Relaxed surfaces of CaPd2As2 (I4/mmm)

Miller indices refer to the conventional cell with roughly a = 4.3 Å, c = 10.2 Å. A slab's termination, or an adsorbate's site, needn't be the most stable one. Unless it was free, the lattice is the bulk crystal's, which may come from another functional.

A (103) slab (12 As, 6 Ca and 12 Pd atoms), relaxed in r2SCAN with the first 10 atoms held:
30
Lattice="4.2978 0 0 -2.1489 8.2329 0 0 0 29.7221" pbc="T T F"
Pd 0 3.095 12.856
As 0 0.581 13.147
Ca 0 6.37 13.525
As 2.149 3.925 13.902
Pd 2.149 1.412 14.193
Pd 2.149 7.962 15.529
As 2.149 5.449 15.82
Ca 0 3.004 16.198
As 2.149 0.56 16.575
Pd 0 6.28 16.866
As 0 7.242 7.908
Pd 2.149 1.568 7.982
As 0 2.645 8.205
Ca 2.149 4.974 8.324
Pd 2.149 8.203 8.656
Pd 0 6.353 10.293
As 0 3.857 10.409
Ca 2.149 1.442 10.874
As 2.149 7.308 11.121
Pd 2.149 4.709 11.5
Pd 2.149 4.666 18.222
As 2.149 2.066 18.601
Ca 2.149 7.933 18.848
As 0 5.518 19.314
Pd 0 3.021 19.429
Pd 2.149 1.171 21.066
Ca 2.149 4.4 21.399
As 0 6.73 21.517
Pd 2.149 7.806 21.74
As 0 2.133 21.814

A (104) slab (20 As, 10 Ca and 20 Pd atoms), relaxed in r2SCAN with the first 15 atoms held:
50
Lattice="4.2978 0 0 0 20.0105 0 0 0 26.1128" pbc="T T F"
As 0 15.874 11.909
Pd 0 8.398 11.957
As 0 10.928 12.004
Ca 2.149 13.401 11.957
Pd 0 18.403 11.957
As 2.149 4.022 13.009
Ca 0 1.549 13.056
Pd 2.149 6.552 13.056
Pd 2.149 16.557 13.056
As 2.149 19.087 13.104
As 0 12.181 14.109
Pd 0 4.706 14.156
As 0 7.235 14.204
Ca 2.149 9.708 14.156
Pd 0 14.711 14.156
As 0 3.211 7.751
Ca 2.149 1.055 7.981
Pd 0 5.785 8.057
As 2.149 6.809 8.422
Pd 2.149 4.138 8.524
As 2.149 11.353 8.595
Ca 0 9.054 8.82
Pd 2.149 13.81 9.145
As 0 19.386 9.47
Pd 0 12.105 9.65
As 0 14.855 9.588
Ca 2.149 17.126 9.909
Pd 0 1.868 9.981
As 2.149 2.844 10.801
As 2.149 7.737 10.77
Pd 2.149 0.153 10.854
Ca 0 5.21 10.875
Pd 2.149 10.305 10.87
Ca 0 17.857 15.145
Pd 2.149 12.795 15.242
As 2.149 0.362 15.288
Pd 2.149 2.996 15.328
As 2.149 15.355 15.333
Pd 0 1.234 16.192
Ca 2.149 5.992 16.229
As 0 3.719 16.488
As 0 8.251 16.525
Pd 0 10.98 16.45
Pd 2.149 9.282 16.97
Ca 0 13.997 17.286
Pd 2.149 18.866 17.388
As 2.149 11.738 17.511
As 2.149 16.25 17.69
Pd 0 17.256 18.017
As 0 19.739 18.14

A (105) slab (24 As, 12 Ca and 24 Pd atoms), relaxed in r2SCAN:
60
Lattice="8.5956 0 0 -2.1489 11.9023 0 0 0 26.1141" pbc="T T F"
As 1.995 2.566 7.882
Ca 0.016 0.281 7.951
As 6.314 2.468 8.124
Pd 6.305 4.941 8.529
Pd 2.022 5.009 8.487
Pd -0.128 3.289 8.921
Pd 4.117 3.296 8.877
As -0.136 5.931 8.959
As 4.186 5.95 8.967
As -0.046 10.43 9.34
As 4.4 10.405 9.363
Ca 2.098 8.154 9.516
Pd 2.543 0.932 9.644
Ca 6.421 8.129 9.577
Pd 6.677 0.936 10.083
Pd 2.28 11.021 10.653
As 0.277 1.702 10.935
As 4.468 1.754 10.906
Pd 6.466 10.993 10.858
Ca 6.465 4.138 11.303
Ca 2.161 4.16 11.27
As 4.186 6.591 11.417
As -0.109 6.694 11.374
Pd 4.306 9.189 11.616
Pd 0.098 9.36 11.608
Pd 2.013 7.316 12.575
Pd 6.276 7.124 12.658
As 6.506 9.61 12.917
As 2.197 9.784 12.897
Ca 2.165 0.291 12.966
Ca 6.431 0.235 13.148
As 4.25 2.645 13.217
As -0.06 2.818 13.197
Pd 4.434 5.113 13.539
Pd 0.171 5.305 13.456
Pd 6.349 3.068 14.506
Pd 2.141 3.239 14.498
As 6.555 5.735 14.74
As 2.261 5.838 14.698
Ca -0.019 8.29 14.812
Ca 4.285 8.268 14.844
As 1.979 10.675 15.208
As 6.17 10.726 15.179
Pd -0.02 1.436 15.256
Pd 4.166 1.408 15.461
Pd -0.231 11.492 16.031
Ca 0.026 4.299 16.537
Pd 3.904 11.497 16.47
Ca 4.349 4.275 16.598
As 2.046 2.024 16.751
As 6.493 1.999 16.774
As 2.261 6.479 17.147
As 6.583 6.498 17.155
Pd 2.329 9.133 17.237
Pd 6.575 9.139 17.193
Pd 4.425 7.42 17.627
Pd 0.141 7.488 17.585
As 0.132 9.961 17.99
Ca -0.016 0.245 18.163
As 4.452 9.862 18.233

A (102) slab (28 As, 14 Ca and 28 Pd atoms), relaxed in r2SCAN with the first 24 atoms held:
70
Lattice="8.5956 0 0 0 13.3704 0 0 0 26.5419" pbc="T T F"
As 0 4.861 11.589
As 4.298 4.861 11.589
As 2.149 8.288 11.66
As 6.447 8.288 11.66
Ca 2.149 2.541 12.448
Ca 6.447 2.541 12.448
Pd 2.149 5.883 12.448
Pd 6.447 5.883 12.448
Pd 2.149 12.569 12.448
Pd 6.447 12.569 12.448
As 2.149 10.164 13.235
As 6.447 10.164 13.235
As 0 0.221 13.306
As 4.298 0.221 13.306
Pd 0 4.502 14.094
Pd 4.298 4.502 14.094
Ca 0 7.845 14.094
Ca 4.298 7.845 14.094
Pd 0 11.187 14.094
Pd 4.298 11.187 14.094
As 0 2.098 14.881
As 4.298 2.098 14.881
As 2.149 5.525 14.952
As 6.447 5.525 14.952
Ca 0.002 13.225 7.936
Pd 4.302 9.955 8.057
Pd 8.592 10.006 8.121
As 2.167 11.094 8.195
As 6.429 11.104 8.183
As 0.004 7.496 8.326
As 4.295 7.466 8.316
Pd 2.157 8.535 9.072
Pd 6.44 8.524 9.06
Ca 2.148 5.372 9.297
Ca 6.448 5.372 9.298
Pd 2.111 2.009 9.584
Pd 6.485 2.011 9.584
As 0.001 3.171 9.587
As 4.297 3.11 9.709
As 2.198 12.858 9.957
As 6.398 12.855 9.957
Pd 4.299 0.634 10.649
Pd 8.594 0.568 10.73
Pd 0 7.3 10.821
Pd 4.298 7.292 10.812
Ca 0 10.608 10.925
Ca 4.298 10.621 10.863
Ca 2.149 13.147 15.617
Pd 2.149 3.085 15.721
Pd 6.446 3.093 15.73
Ca 6.446 13.135 15.679
Pd 2.15 9.817 15.812
Pd 6.446 9.751 15.893
As 4.346 10.901 16.585
As 8.546 10.898 16.585
As 6.447 7.276 16.832
As 2.148 7.214 16.955
Pd 0.038 8.376 16.958
Pd 4.259 8.374 16.957
Ca 0.001 5.014 17.245
Ca 4.296 5.013 17.244
Pd 4.304 1.861 17.482
Pd 8.587 1.851 17.47
As 2.144 2.889 18.216
As 6.449 2.919 18.226
As 8.577 12.661 18.347
Pd 2.152 0.38 18.421
As 4.315 12.652 18.359
Pd 6.443 0.43 18.485
Ca 2.147 10.53 18.606
